Relaxed surfaces of Tl2Si4O9 (P63/m)

Miller indices refer to the conventional cell with roughly a = 6.7 Å, c = 9.6 Å. A slab's termination, or an adsorbate's site, needn't be the most stable one. Unless it was free, the lattice is the bulk crystal's, which may come from another functional.

A (10-10) slab (36 O, 16 Si and 8 Tl atoms), relaxed in r2SCAN with the first 22 atoms held:
60
Lattice="6.7407 0 0 0 9.5336 0 0 0 26.0694" pbc="T T F"
Si 5.383 7.15 10.927
O 2.473 5.785 11.273
O 2.473 8.515 11.273
O 3.923 1.019 11.472
O 3.923 3.748 11.472
Si 1.662 7.15 11.453
Tl 0 0.582 12.062
Tl 0 4.185 12.062
Si 3.674 2.383 12.264
O 5.318 7.15 12.575
O 2.215 2.383 13.032
O 1.156 7.15 13.038
O 4.793 2.383 13.495
Si 6.437 7.15 13.805
Tl 3.37 5.349 14.008
Tl 3.37 8.952 14.008
Si 1.709 2.383 14.616
O 6.188 5.785 14.598
O 6.188 8.515 14.598
O 0.898 1.019 14.797
O 0.898 3.748 14.797
Si 4.728 2.383 15.142
Tl 4.393 9.219 6.708
O 4.797 6.892 7.404
Tl 0.052 5.38 7.735
O 6.718 2.318 8.136
Si 3.771 6.795 8.61
O 2.729 5.554 8.709
O 3.093 8.263 8.836
O 4.414 0.982 8.948
Si 5.301 2.316 9.103
O 4.429 3.668 9.061
Si 1.056 2.206 9.441
O 1.939 0.901 9.66
O 1.851 3.545 9.861
O 4.62 6.072 9.997
Si 3.211 4.556 10.058
Si 3.428 9.484 10.115
O 6.385 2.281 10.402
O 4.914 8.592 10.452
O 0.25 7.001 10.596
O 3.121 2.532 15.474
O 5.197 0.942 15.617
O 3.727 7.253 15.667
Si 6.683 0.049 15.955
Si 0.16 4.977 16.011
O 5.491 3.462 16.072
O 1.519 5.988 16.208
O 1.431 8.632 16.409
Si 2.314 7.328 16.629
O 5.682 5.866 17.008
Si 4.81 7.218 16.967
O 5.697 8.552 17.122
O 0.277 1.27 17.233
O 0.641 3.979 17.36
Si 6.34 2.738 17.459
O 3.393 7.216 17.934
Tl 3.319 4.154 18.334
O 5.314 2.642 18.666
Tl 5.718 0.315 19.362

A (10-10) slab (36 O, 16 Si and 8 Tl atoms), relaxed in r2SCAN with the first 36 atoms held:
60
Lattice="6.7407 0 0 0 9.5336 0 0 0 29.201" pbc="T T F"
O 1.92 1.019 11.483
O 1.92 3.748 11.483
Si 3.37 0 11.682
Si 3.37 4.767 11.682
O 4.821 5.785 11.881
O 4.821 8.515 11.881
O 0.267 7.15 12.139
Si 5.383 7.15 12.493
O 2.473 5.785 12.839
O 2.473 8.515 12.839
O 3.923 1.019 13.038
O 3.923 3.748 13.038
Si 1.662 7.15 13.019
Tl 0 0.582 13.628
Tl 0 4.185 13.628
Si 3.674 2.383 13.83
O 5.318 7.15 14.14
O 2.215 2.383 14.598
O 1.156 7.15 14.603
O 4.793 2.383 15.061
Si 6.437 7.15 15.371
Tl 3.37 5.349 15.573
Tl 3.37 8.952 15.573
Si 1.709 2.383 16.182
O 6.188 5.785 16.163
O 6.188 8.515 16.163
O 0.898 1.019 16.362
O 0.898 3.748 16.362
Si 4.728 2.383 16.708
O 3.103 2.383 17.062
O 5.29 1.019 17.32
O 5.29 3.748 17.32
Si 0 0 17.519
Si 0 4.767 17.519
O 1.451 5.785 17.718
O 1.451 8.515 17.718
O 0.315 1 7.173
O 0.315 3.767 7.173
Tl 5.18 4.941 7.432
Tl 5.18 9.359 7.432
Si 0.269 2.383 7.955
O 5.487 2.383 8.752
O 1.37 2.383 9.207
Si 4.988 2.383 10.29
O 4.179 0.952 10.492
O 4.179 3.815 10.492
Si 1.287 2.383 10.801
O 6.392 2.383 11.226
O 3.719 7.15 17.975
Si 2.083 7.15 18.4
O 5.932 5.719 18.709
O 5.932 8.581 18.709
Si 5.123 7.15 18.911
O 2 7.15 19.994
O 4.624 7.15 20.449
Si 3.101 7.15 21.246
Tl 4.931 0.174 21.769
Tl 4.931 4.592 21.769
O 3.056 5.767 22.028
O 3.056 8.534 22.028

A (11-23) slab (90 O, 40 Si and 20 Tl atoms), relaxed in r2SCAN with the first 55 atoms held:
150
Lattice="11.6752 0 0 5.8376 13.8969 0 0 0 25.8612" pbc="T T F"
Si 10.338 1.244 10.876
O 11.874 10.167 10.89
Tl 1.946 3.689 11.047
O 3.379 1.036 11.073
Si 5.026 0.989 11.117
Si 9.527 7.954 11.101
O 6.037 5.842 11.217
Si 5.838 4.088 11.471
O 5.639 2.334 11.725
Si 2.148 0.222 11.84
Si 6.649 7.187 11.824
Tl 9.729 4.487 11.894
O 8.296 7.14 11.869
Si 13.012 6.932 12.065
O 5.639 11.906 12.051
Tl 15.567 9.411 12.203
O 11.218 13.703 12.232
O 10.319 8.709 12.265
O 10.518 1.59 12.426
O 2.922 6.564 12.412
O 12.832 8.458 12.502
O 4.482 4.385 12.591
Si 11.675 9.81 12.627
O 1.356 1.339 12.662
O 6.994 4.134 12.828
O 10.518 11.162 12.752
O 8.754 13.057 12.841
O 12.132 5.918 13.021
O 13.031 10.912 12.989
Tl 7.783 10.21 13.05
O 6.037 7.715 13.203
Si 10.338 12.689 13.189
Tl 7.783 1.237 13.359
Si 3.689 5.502 13.413
Si 16.702 12.433 13.429
O 15.054 12.481 13.385
O 11.874 3.39 13.529
Si 11.675 1.636 13.783
O 17.314 13.778 14.037
Si 12.487 4.735 14.136
Tl 3.892 2.035 14.206
O 2.459 4.688 14.181
Si 13.824 11.666 14.153
Si 7.175 4.48 14.377
O 11.476 9.454 14.363
Tl 9.729 6.959 14.515
O 5.38 11.251 14.544
O 4.482 6.257 14.577
O 8.759 4.112 14.724
O 10.518 13.035 14.738
O 6.994 6.006 14.814
O 10.319 1.932 14.903
Si 5.838 7.358 14.939
O 13.031 12.784 14.974
O 4.681 8.71 15.064
Tl 3.471 0.033 6.116
Tl 9.945 8.301 6.809
O 5.56 0.019 7.141
Tl 10.625 0.211 7.178
O 11.833 3.485 7.441
O 14.175 13.131 7.404
O 15.135 10.615 7.61
O 5.037 4.946 7.702
Si 13.937 11.668 7.761
O 8.545 12.318 7.822
O 12.978 6.183 8.039
O 10.509 6.498 7.991
O 7.458 9.901 8.03
O 4.615 2.286 8.08
Si 5.787 1.155 8.193
Si 12.868 4.606 8.16
O 7.23 1.947 8.311
O 2.632 3.911 8.381
Tl 7.128 5.888 8.352
Si 7.336 11.501 8.396
O 12.694 10.999 8.522
Si 4.323 3.818 8.554
O 5.975 12.403 8.568
O 9.288 3.482 8.69
Si 10.89 3.371 8.797
O 11.95 8.49 8.827
O 5.323 9.122 8.84
Si 11.635 6.838 9.134
Si 15.731 10.048 9.056
Tl 3.791 6.717 9.375
Si 8.037 2.713 9.478
O 11.757 4.575 9.508
Si 7.026 9.322 9.59
Si 12.697 9.665 9.598
O 5.666 0.503 9.73
O 14.331 9.389 9.725
Tl 10.115 11.937 9.699
O 11.214 2.089 9.757
O 8.657 8.867 9.999
O 4.615 3.992 10.143
O 7.047 10.974 10.095
O 16.043 11.238 10.086
O 7.195 3.809 10.286
O 10.461 6.863 10.418
Si 5.753 12.345 10.385
O 16.269 13.61 10.445
O 8.765 1.673 10.525
O 12.866 6.695 10.473
O 7.113 13.393 10.699
O 6.344 8.445 10.831
Tl 13.713 12.664 10.891
O 1.178 1.858 15.235
O 14.588 10.635 15.205
Tl 13.747 7.725 15.418
Si 4.471 10.232 15.405
O 6.294 3.63 15.485
O 11.863 5.291 15.499
O 7.251 8.383 15.489
Si 9.436 2.941 15.728
O 5.654 1.188 15.756
Si 10.921 9.813 15.805
O 9.292 9.859 15.846
Si 11.655 12.858 16.086
Tl 7.659 12.966 16.318
O 11.472 11.184 16.432
O 8.174 2.167 16.472
Si 6.584 2.342 16.452
O 9.827 5.903 16.721
Si 8.157 9.028 16.657
Si 1.458 2.214 16.806
O 5.538 7.201 16.776
O 11.303 8.468 16.773
O 3.175 2.157 16.935
O 10.25 3.559 16.983
Si 11.34 4.794 16.988
O 4.777 10.06 17.042
Si 4.522 1.253 17.11
O 10.114 13.581 17.177
O 12.702 3.78 17.316
O 12.597 13.324 17.34
Si 10.445 7.225 17.419
Si 4.649 8.255 17.635
O 7.372 10.085 17.595
Tl 7.295 5.596 17.676
O 8.991 8.012 17.72
O 0.932 1.056 17.768
O 5.657 2.297 17.819
O 14.817 7.868 17.819
O 11.617 6.158 18.098
Si 5.939 10.344 18.327
Tl 13.233 11.684 18.655
Tl 10.778 0.171 18.934
Tl 2.46 5.729 18.874
O 5.481 8.861 18.929
O 5.763 11.725 18.991

A (10-10) slab (54 O, 24 Si and 12 Tl atoms), relaxed in r2SCAN with the first 40 atoms held:
90
Lattice="6.7407 0 0 0 9.5336 0 0 0 31.907" pbc="T T F"
Tl 0 0.582 12.062
Tl 0 4.185 12.062
Si 3.674 2.383 12.264
O 5.318 7.15 12.575
O 2.215 2.383 13.032
O 1.156 7.15 13.038
O 4.793 2.383 13.495
Si 6.437 7.15 13.805
Tl 3.37 5.349 14.008
Tl 3.37 8.952 14.008
Si 1.709 2.383 14.616
O 6.188 5.785 14.598
O 6.188 8.515 14.598
O 0.898 1.019 14.797
O 0.898 3.748 14.797
Si 4.728 2.383 15.142
O 3.103 2.383 15.496
O 5.29 1.019 15.754
O 5.29 3.748 15.754
Si 0 0 15.954
Si 0 4.767 15.954
O 1.451 5.785 16.153
O 1.451 8.515 16.153
O 3.638 7.15 16.411
Si 2.012 7.15 16.765
O 5.843 5.785 17.11
O 5.843 8.515 17.11
O 0.553 1.019 17.309
O 0.553 3.748 17.309
Si 5.032 7.15 17.291
Tl 3.37 0.582 17.899
Tl 3.37 4.185 17.899
Si 0.304 2.383 18.102
O 1.947 7.15 18.412
O 5.585 2.383 18.869
O 4.526 7.15 18.875
O 1.423 2.383 19.332
Si 3.067 7.15 19.643
Tl 0 5.349 19.845
Tl 0 8.952 19.845
Tl 4.52 9.197 6.683
O 4.862 6.877 7.4
Tl 0.066 5.388 7.713
O 6.659 2.267 8.091
Si 3.872 6.81 8.649
O 2.816 5.573 8.718
O 3.196 8.291 8.805
O 4.299 1.062 8.886
Si 5.262 2.331 9.073
O 4.462 3.728 9.072
Si 1.001 2.124 9.382
O 1.833 0.788 9.627
O 1.843 3.456 9.712
Si 3.139 4.486 10.01
O 4.702 6.311 10.046
Si 3.408 9.507 10.06
O 6.349 2.249 10.369
O 5.016 8.83 10.472
O 0.318 7.18 10.577
Si 5.492 7.397 10.947
O 2.358 5.636 11.179
O 2.611 8.393 11.247
O 3.733 1.094 11.373
O 3.848 3.763 11.443
Si 1.697 7.092 11.441
Si 5.043 2.442 20.466
O 2.893 5.771 20.464
O 3.008 8.44 20.534
O 4.13 1.141 20.66
O 4.382 3.897 20.728
Si 1.248 2.136 20.96
O 6.422 2.354 21.33
O 1.725 0.703 21.435
O 0.391 7.285 21.538
Si 3.333 0.027 21.847
O 2.039 3.223 21.861
Si 3.602 5.047 21.897
O 4.897 6.077 22.195
O 4.908 8.746 22.28
Si 5.739 7.41 22.525
O 2.278 5.805 22.835
Si 1.478 7.202 22.834
O 2.441 8.471 23.021
O 3.545 1.243 23.102
O 3.925 3.961 23.19
Si 2.868 2.724 23.258
O 0.082 7.267 23.816
Tl 6.675 4.146 24.194
O 1.879 2.657 24.507
Tl 2.221 0.337 25.224
